Relaxed structures: Fm-3m Cs2SnCl6(111) on Fm-3m Cs2TeCl6(111)

1 cell of Cs2SnCl6(111) on 1 of Cs2TeCl6(111), with [01-1] along [10-1]; the film is strained by +0.9% and +0.9% in the plane and −0.4% along its normal. The learned potential PET-MAD placed the film on the substrate, for up to three pairs of terminations. DFT then relaxed up to 6 Å on each side of the interface, with the rest of the substrate held and the rest of the film rigid, and the same atoms of each slab alone.

The interface (48 Cl, 16 Cs, 4 Sn and 4 Te atoms), relaxed in r2SCAN+rVV10:
72
Lattice="7.3418 0 0 -3.6709 6.3582 0 0 0 60.48" pbc="T T F"
Cl 1.823 1.06 7.883
Cl 5.518 1.053 7.887
Cl 3.67 4.254 7.877
Cs 0.005 4.24 7.956
Te 0.003 0.001 9.319
Cl 0.001 2.074 10.828
Cl -1.871 5.323 10.828
Cl 1.874 5.322 10.828
Cs 3.676 2.125 10.897
Cs 0 0 13.882
Cl 3.671 0.037 13.908
Cl 1.868 3.161 13.908
Cl 5.474 3.161 13.908
Te 3.671 2.119 15.38
Cl 1.868 1.078 16.853
Cl 5.474 1.078 16.853
Cs 0 4.239 16.879
Cl 3.671 4.202 16.853
Cs 3.671 2.119 19.876
Cl 0 2.157 19.902
Cl -1.803 5.28 19.902
Cl 1.803 5.28 19.902
Te 0 4.239 21.375
Cl -1.803 3.198 22.847
Cl 1.803 3.198 22.847
Cl 0 6.321 22.847
Cs 0 0 22.873
Cl 1.798 1.021 25.91
Cl 5.536 1.017 25.91
Cs 0.002 4.215 25.884
Cl 3.668 4.255 25.904
Te 3.672 6.332 27.39
Cl -0.003 2.054 28.866
Cs 3.674 2.086 28.897
Cl -1.865 5.283 28.863
Cl 1.859 5.285 28.859
Cs 3.674 6.325 31.888
Cl 3.668 0.078 31.954
Cl 1.941 3.084 31.96
Cl 5.406 3.084 31.958
Sn 3.674 2.079 33.38
Cl 1.933 1.078 34.792
Cl 5.412 1.074 34.79
Cl 3.677 4.088 34.791
Cs 0.008 4.2 34.86
Cs 3.679 2.064 37.845
Cl 0.002 2.177 37.908
Cl -1.727 5.193 37.903
Cl 1.753 5.182 37.907
Sn 0.009 4.185 39.317
Cl -1.731 3.186 40.728
Cl 1.744 3.176 40.728
Cl 0.009 6.191 40.731
Cs 3.679 6.303 40.791
Cl 1.752 0.943 43.826
Cl 5.614 0.954 43.822
Cs 0.008 4.183 43.763
Cl 3.673 4.296 43.826
Sn 3.679 6.305 45.235
Cl 0.009 1.952 46.649
Cl -1.927 5.295 46.647
Cl 1.94 5.306 46.647
Cs 3.679 2.064 46.709
Cs 3.678 6.304 49.685
Cl 3.673 0.066 49.777
Cl 1.949 3.066 49.772
Cl 5.412 3.055 49.773
Sn 3.678 2.064 51.207
Cl 1.935 1.062 52.599
Cl 5.414 1.053 52.603
Cl 3.68 4.075 52.601
Cs 0.011 4.185 52.589

The strained slab of Fm-3m Cs2SnCl6(111) alone (24 Cl, 8 Cs and 4 Sn atoms), relaxed in r2SCAN+rVV10:
36
Lattice="7.3418 0 0 -3.6709 6.3582 0 0 0 34.56" pbc="T T F"
Cl 3.675 0.051 6.971
Cl 1.928 3.08 6.973
Cl 5.425 3.079 6.972
Cs 3.679 6.308 7.018
Sn 3.676 2.069 8.351
Cl 1.948 1.071 9.795
Cl 5.405 1.07 9.794
Cl 3.678 4.064 9.796
Cs 0.008 4.189 9.877
Cs 3.679 2.064 12.851
Cl 0.002 2.177 12.914
Cl -1.727 5.193 12.909
Cl 1.753 5.182 12.913
Sn 0.009 4.185 14.323
Cl -1.731 3.186 15.735
Cl 1.744 3.176 15.735
Cl 0.009 6.191 15.737
Cs 3.679 6.303 15.797
Cl 1.752 0.943 18.832
Cl 5.614 0.954 18.828
Cs 0.008 4.183 18.77
Cl 3.673 4.296 18.833
Sn 3.679 6.305 20.242
Cl 0.009 1.952 21.655
Cs 3.679 2.064 21.716
Cl -1.927 5.295 21.653
Cl 1.94 5.306 21.653
Cs 3.678 6.304 24.691
Cl 3.673 0.066 24.783
Cl 1.949 3.066 24.778
Cl 5.412 3.055 24.779
Sn 3.678 2.064 26.213
Cl 1.935 1.062 27.605
Cl 5.414 1.053 27.61
Cl 3.68 4.075 27.607
Cs 0.011 4.185 27.596
